Relaxed structures from a DFT study of these cases:
- tricarbonyl(trimethylenemethane)ruthenium adsorbed on a full inhibitor layer of isopropanol (bound by iPrOH → C3H7O* + ½ H2; 3.8 per nm²) on bare Ru(0001)
- the reaction Ru(tmm)(CO)3 → C7H5O3Ru* + H* (by C-H scission; Ru(tmm)(CO)3 = tricarbonyl(trimethylenemethane)ruthenium) at a full inhibitor layer of isopropanol (bound by iPrOH → C3H7O* + ½ H2; 3.8 per nm²) on bare Ru(0001)
- the reaction Ru(tmm)(CO)3 → Ru(tmm)(CO)2* + CO* (Ru(tmm)(CO)3 = tricarbonyl(trimethylenemethane)ruthenium) at a full inhibitor layer of isopropanol (bound by iPrOH → C3H7O* + ½ H2; 3.8 per nm²) on bare Ru(0001)
- the reaction Ru(tmm)(CO)3 → Ru(tmm)(CO)3* (between the inhibitors; Ru(tmm)(CO)3 = tricarbonyl(trimethylenemethane)ruthenium) at a full inhibitor layer of isopropanol (bound by iPrOH → C3H7O* + ½ H2; 3.8 per nm²) on bare Ru(0001)
- tricarbonyl(trimethylenemethane)ruthenium adsorbed on a full inhibitor layer of isopropanol (bound by iPrOH → C3H7O* + ½ H2; 3.8 per nm²), less one molecule per cell, on bare Ru(0001)
- the reaction Ru(tmm)(CO)3 → Ru(tmm)(CO)2* + CO* (Ru(tmm)(CO)3 = tricarbonyl(trimethylenemethane)ruthenium) at a full inhibitor layer of isopropanol (bound by iPrOH → C3H7O* + ½ H2; 3.8 per nm²), less one molecule per cell, on bare Ru(0001)

They can include metastable forms and reference structures, such as a clean host or a free molecule. Learned potentials proposed many of the starting structures, and made any amorphous part.

A slab (C15H35O5Ru100), relaxed in r2SCAN+rVV10 with the first 50 atoms held:
155
Lattice="13.485 0 0 -6.7425 11.6784 0 0 0 25" pbc="T T F"
Ru 0 1.557 6
Ru 2.697 1.557 6
Ru 5.394 1.557 6
Ru 8.091 1.557 6
Ru 10.788 1.557 6
Ru -1.349 3.893 6
Ru 1.348 3.893 6
Ru 4.045 3.893 6
Ru 6.742 3.893 6
Ru 9.439 3.893 6
Ru -2.697 6.229 6
Ru 0 6.229 6
Ru 2.697 6.229 6
Ru 5.394 6.229 6
Ru 8.091 6.229 6
Ru -4.046 8.564 6
Ru -1.349 8.564 6
Ru 1.348 8.564 6
Ru 4.045 8.564 6
Ru 6.742 8.564 6
Ru -5.394 10.9 6
Ru -2.697 10.9 6
Ru 0 10.9 6
Ru 2.697 10.9 6
Ru 5.394 10.9 6
Ru 1.348 0.779 8.126
Ru 4.045 0.779 8.126
Ru 6.742 0.779 8.126
Ru 9.439 0.779 8.126
Ru 12.136 0.779 8.126
Ru 0 3.114 8.126
Ru 2.697 3.114 8.126
Ru 5.394 3.114 8.126
Ru 8.091 3.114 8.126
Ru 10.788 3.114 8.126
Ru -1.349 5.45 8.126
Ru 1.348 5.45 8.126
Ru 4.045 5.45 8.126
Ru 6.742 5.45 8.126
Ru 9.439 5.45 8.126
Ru -2.697 7.786 8.126
Ru 0 7.786 8.126
Ru 2.697 7.786 8.126
Ru 5.394 7.786 8.126
Ru 8.091 7.786 8.126
Ru -4.046 10.121 8.126
Ru -1.349 10.121 8.126
Ru 1.348 10.121 8.126
Ru 4.045 10.121 8.126
Ru 6.742 10.121 8.126
Ru 10.785 1.56 10.23
Ru 4.044 3.886 10.219
Ru -2.699 6.23 10.247
Ru 4.05 8.565 10.214
Ru -5.379 10.895 10.241
Ru -2.702 10.888 10.238
Ru -0.001 10.895 10.236
Ru -0.012 1.548 10.261
Ru 8.097 1.546 10.268
Ru 2.691 1.565 10.294
Ru 5.405 1.566 10.253
Ru -1.352 3.895 10.258
Ru 1.35 3.889 10.252
Ru 6.747 3.889 10.251
Ru 9.449 3.902 10.259
Ru -0.002 6.229 10.251
Ru 2.699 6.234 10.269
Ru 5.393 6.23 10.267
Ru 8.101 6.229 10.253
Ru -4.042 8.561 10.254
Ru -1.347 8.553 10.256
Ru 1.345 8.554 10.258
Ru 6.747 8.551 10.266
Ru 2.696 10.911 10.268
Ru 5.385 10.914 10.266
Ru 4.068 0.725 12.297
Ru 1.331 0.762 12.319
Ru 6.732 0.757 12.324
Ru 9.437 0.776 12.329
Ru 2.689 3.125 12.334
Ru 5.399 3.135 12.317
Ru 8.041 3.135 12.286
Ru 10.792 3.137 12.313
Ru 0.05 3.171 12.297
Ru -1.343 5.434 12.305
Ru 4.042 5.397 12.309
Ru 1.296 5.476 12.3
Ru 6.795 5.474 12.294
Ru 9.439 5.452 12.31
Ru -2.696 7.783 12.302
Ru 0.009 7.772 12.299
Ru 2.702 7.784 12.333
Ru 5.397 7.779 12.321
Ru 8.091 7.778 12.305
Ru -4.033 10.062 12.299
Ru -1.353 10.13 12.317
Ru 1.347 10.124 12.286
Ru 4.021 10.063 12.308
Ru 6.789 10.149 12.297
Ru 12.142 0.783 12.415
O 4.053 3.756 13.847
O 4.084 8.545 13.838
O 10.629 1.692 13.856
O -1.317 11.626 13.865
O 6.763 11.629 13.865
H 8.709 3.174 15.034
H 0.74 10.656 15.061
H 3.801 2.271 15.208
C 4.015 3.348 15.233
H 10.262 4.017 15.153
C 10.399 1.863 15.274
H 0.034 2.122 15.334
H 6.14 3.027 15.29
H 4.638 6.413 15.253
H 6.053 7.46 15.276
C 4.147 8.484 15.281
H -0.512 9.425 15.267
C -1.235 11.451 15.288
C 6.661 11.645 15.297
H 8.595 0.729 15.368
H 1.951 3.929 15.374
H 6.898 9.511 15.404
H -2.873 10.08 15.386
H 3.396 0.104 15.499
C 9.685 3.172 15.533
H 2.294 7.414 15.464
H 2.121 9.169 15.474
H 3.311 11.415 15.461
H 5.589 11.607 15.528
H 1.577 1.303 15.557
H 4.586 9.436 15.606
H -5.089 10.413 15.607
C -0.18 10.413 15.598
H 5.803 0.746 15.699
H 11.39 1.893 15.738
C 5.044 7.334 15.676
C 9.605 0.68 15.782
C 0.514 1.262 15.809
C 2.743 8.346 15.822
C 7.334 10.407 15.85
C -2.597 11.052 15.806
C 5.378 3.57 15.856
C 2.882 4.07 15.93
H 5.647 4.627 15.851
H 3.083 5.14 15.997
H 9.524 3.304 16.607
H 0.037 10.381 16.669
H 5.096 7.236 16.763
H 9.543 0.694 16.873
H 0.402 1.344 16.892
H 5.38 3.214 16.89
H 2.75 3.677 16.941
H 2.749 8.345 16.914
H 7.218 10.358 16.935
H -2.596 10.979 16.896

A slab (C15H35O5Ru100), relaxed in r2SCAN+rVV10 with the first 50 atoms held:
155
Lattice="13.485 0 0 -6.7425 11.6784 0 0 0 25" pbc="T T F"
Ru 0 1.557 6
Ru 2.697 1.557 6
Ru 5.394 1.557 6
Ru 8.091 1.557 6
Ru 10.788 1.557 6
Ru -1.349 3.893 6
Ru 1.348 3.893 6
Ru 4.045 3.893 6
Ru 6.742 3.893 6
Ru 9.439 3.893 6
Ru -2.697 6.229 6
Ru 0 6.229 6
Ru 2.697 6.229 6
Ru 5.394 6.229 6
Ru 8.091 6.229 6
Ru -4.046 8.564 6
Ru -1.349 8.564 6
Ru 1.348 8.564 6
Ru 4.045 8.564 6
Ru 6.742 8.564 6
Ru -5.394 10.9 6
Ru -2.697 10.9 6
Ru 0 10.9 6
Ru 2.697 10.9 6
Ru 5.394 10.9 6
Ru 1.348 0.779 8.126
Ru 4.045 0.779 8.126
Ru 6.742 0.779 8.126
Ru 9.439 0.779 8.126
Ru 12.136 0.779 8.126
Ru 0 3.114 8.126
Ru 2.697 3.114 8.126
Ru 5.394 3.114 8.126
Ru 8.091 3.114 8.126
Ru 10.788 3.114 8.126
Ru -1.349 5.45 8.126
Ru 1.348 5.45 8.126
Ru 4.045 5.45 8.126
Ru 6.742 5.45 8.126
Ru 9.439 5.45 8.126
Ru -2.697 7.786 8.126
Ru 0 7.786 8.126
Ru 2.697 7.786 8.126
Ru 5.394 7.786 8.126
Ru 8.091 7.786 8.126
Ru -4.046 10.121 8.126
Ru -1.349 10.121 8.126
Ru 1.348 10.121 8.126
Ru 4.045 10.121 8.126
Ru 6.742 10.121 8.126
Ru -0.005 1.563 10.236
Ru 10.791 1.56 10.246
Ru 4.045 3.886 10.219
Ru 9.441 3.9 10.244
Ru -4.051 8.561 10.249
Ru 4.053 8.566 10.22
Ru -5.382 10.895 10.24
Ru -0.004 10.9 10.219
Ru 5.374 10.902 10.247
Ru 2.689 1.565 10.262
Ru 5.412 1.564 10.273
Ru 8.079 1.552 10.254
Ru -1.343 3.895 10.251
Ru 1.348 3.882 10.256
Ru 6.743 3.888 10.274
Ru -2.698 6.223 10.251
Ru -0.007 6.227 10.251
Ru 2.699 6.236 10.268
Ru 5.394 6.234 10.274
Ru 8.096 6.227 10.258
Ru 6.746 8.55 10.276
Ru -1.355 8.56 10.252
Ru 1.354 8.558 10.274
Ru -2.705 10.885 10.252
Ru 2.701 10.899 10.283
Ru 4.006 0.748 12.273
Ru 6.721 0.745 12.327
Ru 1.337 0.758 12.316
Ru 9.485 0.812 12.312
Ru 12.181 0.754 12.316
Ru 2.693 3.114 12.321
Ru 5.396 3.111 12.324
Ru 8.107 3.101 12.324
Ru 10.768 3.117 12.308
Ru 0.004 3.152 12.296
Ru -1.343 5.442 12.306
Ru 4.041 5.397 12.312
Ru 1.303 5.472 12.295
Ru 6.786 5.486 12.302
Ru 9.435 5.488 12.307
Ru -0.001 7.729 12.298
Ru -2.703 7.781 12.299
Ru 2.702 7.778 12.339
Ru 5.405 7.777 12.342
Ru 8.098 7.769 12.315
Ru -4.011 10.087 12.301
Ru -1.359 10.117 12.315
Ru 1.297 10.136 12.31
Ru 4.031 10.094 12.315
Ru 6.777 10.156 12.297
O 4.03 3.82 13.821
O 4.092 8.616 13.83
O 0.002 0.026 13.865
O 9.535 2.37 13.859
O -0.109 10.867 13.862
H -2.363 11.619 15.097
H -0.138 2.286 15.217
H 10.144 4.59 15.173
C 4.188 8.921 15.243
H -1.79 9.165 15.192
H 2.197 9.703 15.213
C 0.083 0.138 15.294
H 5.654 1.153 15.31
H 1.535 1.715 15.28
C 9.815 2.464 15.266
C 3.99 3.72 15.258
H 1.899 4.219 15.346
H -0.098 8.657 15.277
H 4.665 9.907 15.296
C -0.386 10.796 15.277
H 10.884 2.239 15.379
H 6.114 3.434 15.39
H 2.981 5.608 15.437
H 6.007 7.782 15.394
H -4.717 10.911 15.405
H 3.791 2.662 15.478
H 5.61 5.12 15.477
H 7.433 9.757 15.488
C 5.316 0.162 15.623
H 9.226 0.428 15.565
H 8.482 4.123 15.571
C -0.819 9.392 15.643
C 0.525 1.538 15.664
C 9.535 3.876 15.733
H 2.303 8.016 15.733
H 5.809 11.642 15.674
H 7.931 1.612 15.835
C 5.352 4.106 15.794
C 2.846 4.572 15.761
C 2.785 8.994 15.8
C -5.72 10.746 15.81
H 0.556 11.037 15.78
C 5.06 7.896 15.928
C 8.996 1.413 15.979
H 4.559 6.929 15.953
H 5.122 0.174 16.699
H 0.524 1.67 16.749
H -0.899 9.293 16.728
H 9.764 3.98 16.796
H 2.796 9.316 16.845
H 5.372 4.055 16.885
H 2.789 4.542 16.852
H -5.669 10.77 16.901
H 9.214 1.409 17.05
H 5.267 8.205 16.955

A slab (C22H41O8Ru101), relaxed in r2SCAN+rVV10 with the first 50 atoms held:
172
Lattice="13.485 0 0 -6.7425 11.6784 0 0 0 25" pbc="T T F"
Ru 0 1.557 6
Ru 2.697 1.557 6
Ru 5.394 1.557 6
Ru 8.091 1.557 6
Ru 10.788 1.557 6
Ru -1.349 3.893 6
Ru 1.348 3.893 6
Ru 4.045 3.893 6
Ru 6.742 3.893 6
Ru 9.439 3.893 6
Ru -2.697 6.229 6
Ru 0 6.229 6
Ru 2.697 6.229 6
Ru 5.394 6.229 6
Ru 8.091 6.229 6
Ru -4.046 8.564 6
Ru -1.349 8.564 6
Ru 1.348 8.564 6
Ru 4.045 8.564 6
Ru 6.742 8.564 6
Ru -5.394 10.9 6
Ru -2.697 10.9 6
Ru 0 10.9 6
Ru 2.697 10.9 6
Ru 5.394 10.9 6
Ru 1.348 0.779 8.126
Ru 4.045 0.779 8.126
Ru 6.742 0.779 8.126
Ru 9.439 0.779 8.126
Ru 12.136 0.779 8.126
Ru 0 3.114 8.126
Ru 2.697 3.114 8.126
Ru 5.394 3.114 8.126
Ru 8.091 3.114 8.126
Ru 10.788 3.114 8.126
Ru -1.349 5.45 8.126
Ru 1.348 5.45 8.126
Ru 4.045 5.45 8.126
Ru 6.742 5.45 8.126
Ru 9.439 5.45 8.126
Ru -2.697 7.786 8.126
Ru 0 7.786 8.126
Ru 2.697 7.786 8.126
Ru 5.394 7.786 8.126
Ru 8.091 7.786 8.126
Ru -4.046 10.121 8.126
Ru -1.349 10.121 8.126
Ru 1.348 10.121 8.126
Ru 4.045 10.121 8.126
Ru 6.742 10.121 8.126
Ru 10.794 1.56 10.217
Ru 1.36 3.882 10.237
Ru 4.038 3.886 10.243
Ru 9.451 3.895 10.242
Ru -2.689 6.249 10.209
Ru -4.043 8.547 10.239
Ru -1.363 8.567 10.233
Ru 4.054 8.556 10.227
Ru -5.384 10.903 10.234
Ru -2.688 10.9 10.242
Ru -0.001 10.9 10.216
Ru 0 1.549 10.279
Ru 8.078 1.548 10.251
Ru 2.688 1.553 10.257
Ru 5.398 1.558 10.27
Ru -1.37 3.907 10.273
Ru 6.738 3.905 10.255
Ru -0.011 6.228 10.251
Ru 2.706 6.236 10.266
Ru 5.395 6.223 10.297
Ru 8.089 6.232 10.259
Ru 1.353 8.559 10.262
Ru 6.753 8.568 10.279
Ru 2.697 10.892 10.272
Ru 5.39 10.91 10.282
Ru 1.343 0.768 12.319
Ru 4.011 0.803 12.277
Ru 6.745 0.764 12.316
Ru 9.487 0.791 12.267
Ru 2.74 3.139 12.343
Ru 5.421 3.086 12.289
Ru 8.061 3.088 12.262
Ru 10.769 3.065 12.301
Ru 0.004 3.155 12.301
Ru 4.029 5.364 12.336
Ru 9.447 5.407 12.327
Ru 1.316 5.484 12.271
Ru 6.761 5.461 12.339
Ru -2.673 7.809 12.308
Ru 0.002 7.786 12.281
Ru 2.71 7.798 12.314
Ru 5.379 7.79 12.324
Ru 8.103 7.8 12.305
Ru -1.32 10.119 12.31
Ru 1.301 10.137 12.305
Ru 4.031 10.059 12.306
Ru 6.781 10.143 12.311
Ru 12.133 0.776 12.41
Ru -1.318 5.426 12.397
Ru -4.013 10.091 12.441
O 0.069 0.075 13.884
O 10.531 1.607 13.922
O 4.038 8.522 13.852
O -0.081 10.982 13.874
O 3.215 4.247 14.072
C -0.1 4.768 14.072
C 8.679 5.687 14.144
H 0.931 5.188 14.246
H -0.009 3.656 14.278
C -3.958 9.978 14.28
H 5.772 3.439 14.538
Ru -2.922 6.26 14.525
O 7.542 5.552 14.563
H 8.005 1.958 14.764
H 5.515 1.42 14.939
H -0.206 7.353 14.906
H 2.415 11.245 14.932
H 4.35 0.089 14.963
H 1.276 2.094 15.107
H 3.503 2.53 15.142
C -0.981 5.355 15.112
H 5.186 6.571 15.11
H 8.973 3.372 15.239
H 2.616 6.658 15.162
H 1.853 8.252 15.214
C -0.031 0.397 15.294
C 10.046 1.499 15.275
C 3.717 3.598 15.255
H 11.254 3.636 15.329
C 3.985 8.309 15.286
C -0.348 11.189 15.283
C 5.254 0.486 15.429
H 12.558 1.017 15.39
C 8.784 2.319 15.449
C 5.205 3.789 15.422
C -0.915 6.732 15.447
H -1.414 9.334 15.443
O -3.894 9.95 15.44
H 6.123 8.017 15.456
H 4.095 11.211 15.452
C 9.885 0.034 15.603
H 5.462 4.834 15.56
C 2.667 7.65 15.618
H 5.828 10.149 15.583
H 2.08 0.614 15.659
C 1.168 1.206 15.733
C -2.062 4.635 15.704
C 5.191 7.497 15.685
H 4.013 9.297 15.749
H 0.557 11.643 15.696
H 10.826 1.912 15.928
H 0.288 9.245 15.941
C -3.68 7.064 16.03
C -0.607 9.864 15.952
C 6.542 10.796 16.086
H 7.484 10.259 16.176
H 5.576 3.228 16.282
H 1.887 4.103 16.3
H 5.041 0.679 16.484
H 8.409 2.237 16.473
C 2.965 4.123 16.469
H -1.102 7.035 16.471
H 2.83 11.571 16.642
H 3.264 5.146 16.697
H 2.536 7.556 16.699
H 1.04 1.522 16.772
H -2.287 4.792 16.754
H 5.174 7.26 16.752
O -4.167 7.489 16.984
H -0.904 10.021 16.992
H 6.167 11.017 17.089
H 3.187 3.501 17.34

A slab (C22H41O8Ru101), relaxed in r2SCAN+rVV10 with the first 50 atoms held:
172
Lattice="13.485 0 0 -6.7425 11.6784 0 0 0 25" pbc="T T F"
Ru 0 1.557 6
Ru 2.697 1.557 6
Ru 5.394 1.557 6
Ru 8.091 1.557 6
Ru 10.788 1.557 6
Ru -1.349 3.893 6
Ru 1.348 3.893 6
Ru 4.045 3.893 6
Ru 6.742 3.893 6
Ru 9.439 3.893 6
Ru -2.697 6.229 6
Ru 0 6.229 6
Ru 2.697 6.229 6
Ru 5.394 6.229 6
Ru 8.091 6.229 6
Ru -4.046 8.564 6
Ru -1.349 8.564 6
Ru 1.348 8.564 6
Ru 4.045 8.564 6
Ru 6.742 8.564 6
Ru -5.394 10.9 6
Ru -2.697 10.9 6
Ru 0 10.9 6
Ru 2.697 10.9 6
Ru 5.394 10.9 6
Ru 1.348 0.779 8.126
Ru 4.045 0.779 8.126
Ru 6.742 0.779 8.126
Ru 9.439 0.779 8.126
Ru 12.136 0.779 8.126
Ru 0 3.114 8.126
Ru 2.697 3.114 8.126
Ru 5.394 3.114 8.126
Ru 8.091 3.114 8.126
Ru 10.788 3.114 8.126
Ru -1.349 5.45 8.126
Ru 1.348 5.45 8.126
Ru 4.045 5.45 8.126
Ru 6.742 5.45 8.126
Ru 9.439 5.45 8.126
Ru -2.697 7.786 8.126
Ru 0 7.786 8.126
Ru 2.697 7.786 8.126
Ru 5.394 7.786 8.126
Ru 8.091 7.786 8.126
Ru -4.046 10.121 8.126
Ru -1.349 10.121 8.126
Ru 1.348 10.121 8.126
Ru 4.045 10.121 8.126
Ru 6.742 10.121 8.126
Ru 8.078 1.551 10.244
Ru 10.799 1.552 10.239
Ru 1.358 3.883 10.246
Ru 4.043 3.889 10.222
Ru 9.443 3.895 10.239
Ru -2.69 6.244 10.208
Ru -0.011 6.228 10.245
Ru -4.041 8.551 10.239
Ru -1.361 8.563 10.232
Ru 4.053 8.56 10.227
Ru -5.383 10.907 10.233
Ru -2.691 10.894 10.243
Ru -0.004 10.905 10.222
Ru 0.001 1.561 10.257
Ru 2.687 1.552 10.265
Ru 5.409 1.571 10.278
Ru -1.367 3.906 10.273
Ru 6.743 3.89 10.29
Ru 2.704 6.24 10.273
Ru 5.396 6.229 10.292
Ru 8.091 6.232 10.26
Ru 1.352 8.557 10.267
Ru 6.753 8.564 10.282
Ru 2.7 10.892 10.268
Ru 5.38 10.903 10.257
Ru 12.195 0.746 12.321
Ru 1.307 0.778 12.321
Ru 4.018 0.767 12.274
Ru 6.726 0.75 12.312
Ru 9.477 0.806 12.277
Ru -0.007 3.144 12.3
Ru 2.728 3.114 12.312
Ru 5.368 3.123 12.326
Ru 8.107 3.052 12.304
Ru 10.756 3.061 12.309
Ru 4.037 5.396 12.315
Ru 9.451 5.423 12.328
Ru 1.32 5.483 12.293
Ru 6.767 5.476 12.343
Ru -2.677 7.812 12.304
Ru 0.004 7.788 12.286
Ru 2.709 7.795 12.326
Ru 5.384 7.793 12.328
Ru 8.114 7.789 12.307
Ru -1.321 10.111 12.305
Ru 1.294 10.138 12.296
Ru 4.035 10.098 12.302
Ru 6.763 10.137 12.293
Ru -1.32 5.424 12.39
Ru -4.032 10.098 12.444
O 4.033 8.613 13.817
O -0.002 0.204 13.948
O 9.516 2.198 13.905
O 3.998 3.854 13.878
O -0.151 10.998 13.903
C -0.091 4.817 14.044
H 0.956 5.26 14.18
C 8.696 5.71 14.153
H 0.008 3.718 14.287
C -4.14 10.035 14.285
Ru -2.905 6.293 14.52
O 7.552 5.594 14.56
H 4.225 0.221 14.79
H 1.506 2.159 14.834
H -0.179 7.45 14.801
H 5.462 1.496 14.861
H 3.863 11.662 14.912
H 2.113 11.525 14.993
C -0.931 5.445 15.092
H 6.111 3.517 15.208
C 5.114 0.575 15.329
C -0.055 0.747 15.292
H 12.606 1.475 15.294
C 9.624 1.841 15.3
C 3.974 3.661 15.316
H 4.945 6.74 15.327
C 3.998 8.652 15.263
H 1.908 9.088 15.292
H -1.671 9.392 15.316
C -0.537 11.215 15.28
C 9.72 0.34 15.443
H -2.145 3.723 15.426
C -0.873 6.832 15.371
H 2.269 7.366 15.368
O -4.193 10.041 15.446
H 3.702 2.613 15.455
H 6.062 8.091 15.492
H 4.232 9.681 15.536
C 1.236 1.46 15.631
H 2.048 0.741 15.748
H 7.531 2.071 15.664
H 10.562 2.26 15.67
H 1.917 4.251 15.665
H 3.094 5.578 15.688
C 2.59 8.349 15.718
C -1.981 4.739 15.752
C 5.073 7.726 15.777
H 0.347 11.619 15.786
H 8.471 3.544 15.935
C 5.352 3.921 15.877
C -0.928 9.91 15.924
C 2.924 4.537 15.959
H 5.553 4.984 15.985
C -3.647 7.125 16.017
H -0.06 9.265 16.041
C 8.472 2.46 16.053
H 5.477 10.81 16.053
H 7.216 10.597 16.298
C 6.404 11.322 16.29
H 4.822 0.783 16.362
H -1.054 7.168 16.385
H 9.795 0.056 16.497
H 1.121 2.016 16.566
H -2.174 4.941 16.799
H 2.517 8.384 16.808
H 5.457 3.446 16.856
H 5.031 7.633 16.865
H -1.36 10.09 16.911
H 2.996 4.451 17.046
O -4.112 7.57 16.974
H 8.535 2.221 17.118
H 13.051 0.071 17.292

A slab (C15H35O5Ru100), relaxed in r2SCAN+rVV10 with the first 50 atoms held:
155
Lattice="13.485 0 0 -6.7425 11.6784 0 0 0 25" pbc="T T F"
Ru 0 1.557 6
Ru 2.697 1.557 6
Ru 5.394 1.557 6
Ru 8.091 1.557 6
Ru 10.788 1.557 6
Ru -1.349 3.893 6
Ru 1.348 3.893 6
Ru 4.045 3.893 6
Ru 6.742 3.893 6
Ru 9.439 3.893 6
Ru -2.697 6.229 6
Ru 0 6.229 6
Ru 2.697 6.229 6
Ru 5.394 6.229 6
Ru 8.091 6.229 6
Ru -4.046 8.564 6
Ru -1.349 8.564 6
Ru 1.348 8.564 6
Ru 4.045 8.564 6
Ru 6.742 8.564 6
Ru -5.394 10.9 6
Ru -2.697 10.9 6
Ru 0 10.9 6
Ru 2.697 10.9 6
Ru 5.394 10.9 6
Ru 1.348 0.779 8.126
Ru 4.045 0.779 8.126
Ru 6.742 0.779 8.126
Ru 9.439 0.779 8.126
Ru 12.136 0.779 8.126
Ru 0 3.114 8.126
Ru 2.697 3.114 8.126
Ru 5.394 3.114 8.126
Ru 8.091 3.114 8.126
Ru 10.788 3.114 8.126
Ru -1.349 5.45 8.126
Ru 1.348 5.45 8.126
Ru 4.045 5.45 8.126
Ru 6.742 5.45 8.126
Ru 9.439 5.45 8.126
Ru -2.697 7.786 8.126
Ru 0 7.786 8.126
Ru 2.697 7.786 8.126
Ru 5.394 7.786 8.126
Ru 8.091 7.786 8.126
Ru -4.046 10.121 8.126
Ru -1.349 10.121 8.126
Ru 1.348 10.121 8.126
Ru 4.045 10.121 8.126
Ru 6.742 10.121 8.126
Ru -0.004 1.563 10.238
Ru 4.044 3.888 10.218
Ru 9.442 3.901 10.248
Ru 4.053 8.566 10.219
Ru -5.383 10.895 10.237
Ru -0.005 10.902 10.218
Ru 5.376 10.9 10.246
Ru 2.688 1.564 10.259
Ru 5.409 1.567 10.27
Ru 8.08 1.556 10.251
Ru 10.794 1.558 10.252
Ru -1.347 3.893 10.253
Ru 1.346 3.883 10.255
Ru 6.741 3.889 10.277
Ru -2.698 6.224 10.25
Ru -0.007 6.228 10.251
Ru 2.698 6.238 10.268
Ru 5.394 6.235 10.274
Ru 8.095 6.227 10.258
Ru 6.744 8.547 10.273
Ru -4.051 8.56 10.25
Ru -1.355 8.562 10.254
Ru 1.351 8.558 10.274
Ru -2.703 10.885 10.254
Ru 2.7 10.898 10.28
Ru 1.334 0.757 12.314
Ru 4.008 0.752 12.272
Ru 6.722 0.752 12.318
Ru 9.476 0.811 12.308
Ru 12.182 0.754 12.318
Ru 0 3.149 12.297
Ru 2.688 3.113 12.317
Ru 5.388 3.115 12.327
Ru 8.109 3.105 12.324
Ru 10.766 3.113 12.316
Ru -1.347 5.439 12.307
Ru 4.038 5.399 12.309
Ru 1.301 5.474 12.294
Ru 6.786 5.484 12.303
Ru 9.437 5.489 12.308
Ru -0.004 7.731 12.299
Ru -2.701 7.781 12.3
Ru 2.701 7.781 12.339
Ru 5.403 7.778 12.343
Ru 8.097 7.765 12.315
Ru -4.01 10.088 12.301
Ru -1.357 10.121 12.323
Ru 1.298 10.139 12.307
Ru 4.03 10.092 12.309
Ru 6.779 10.155 12.293
O 3.994 3.841 13.821
O 4.086 8.629 13.837
O 9.526 2.357 13.868
O -0.098 10.918 13.857
O -6.693 11.645 13.878
H 4.441 0.128 15.092
H 11.119 0.738 15.121
H -4.418 11.003 15.127
H 5.744 1.32 15.196
H 1.505 1.743 15.24
H 1.799 4.318 15.239
C 4.15 8.978 15.241
H 2.133 9.683 15.173
C 9.818 2.431 15.279
C 3.895 3.815 15.259
H 2.886 5.707 15.32
H -1.79 9.36 15.307
H -5.587 9.685 15.284
H 4.582 9.985 15.271
C -0.343 10.948 15.277
C -6.456 11.661 15.296
H -0.222 2.078 15.422
H 10.632 3.159 15.39
H 5.489 5.239 15.441
H 6.008 7.908 15.436
H -0.115 8.804 15.396
H 3.696 2.768 15.526
H 6.008 3.56 15.484
H 9.474 0.339 15.626
C 5.394 0.36 15.581
H 8.278 3.89 15.599
C -5.341 10.692 15.629
C 10.282 1.068 15.74
C 0.585 1.404 15.726
C 2.731 4.685 15.678
H 2.294 8.013 15.734
C -0.806 9.58 15.732
H 0.62 11.198 15.743
C 5.231 4.246 15.817
C 2.741 9.01 15.782
H 6.101 11.318 15.771
H 7.772 2.209 15.868
C 8.587 2.924 16.002
H 4.589 7.033 16.042
C 5.058 8.014 15.968
H 5.225 0.443 16.658
H -5.163 10.667 16.707
H 10.596 1.094 16.787
H 0.708 1.463 16.81
H 2.63 4.697 16.766
H 2.729 9.356 16.819
H -0.872 9.544 16.822
H 5.216 4.266 16.909
H 5.257 8.377 16.979
H 8.785 3.033 17.071
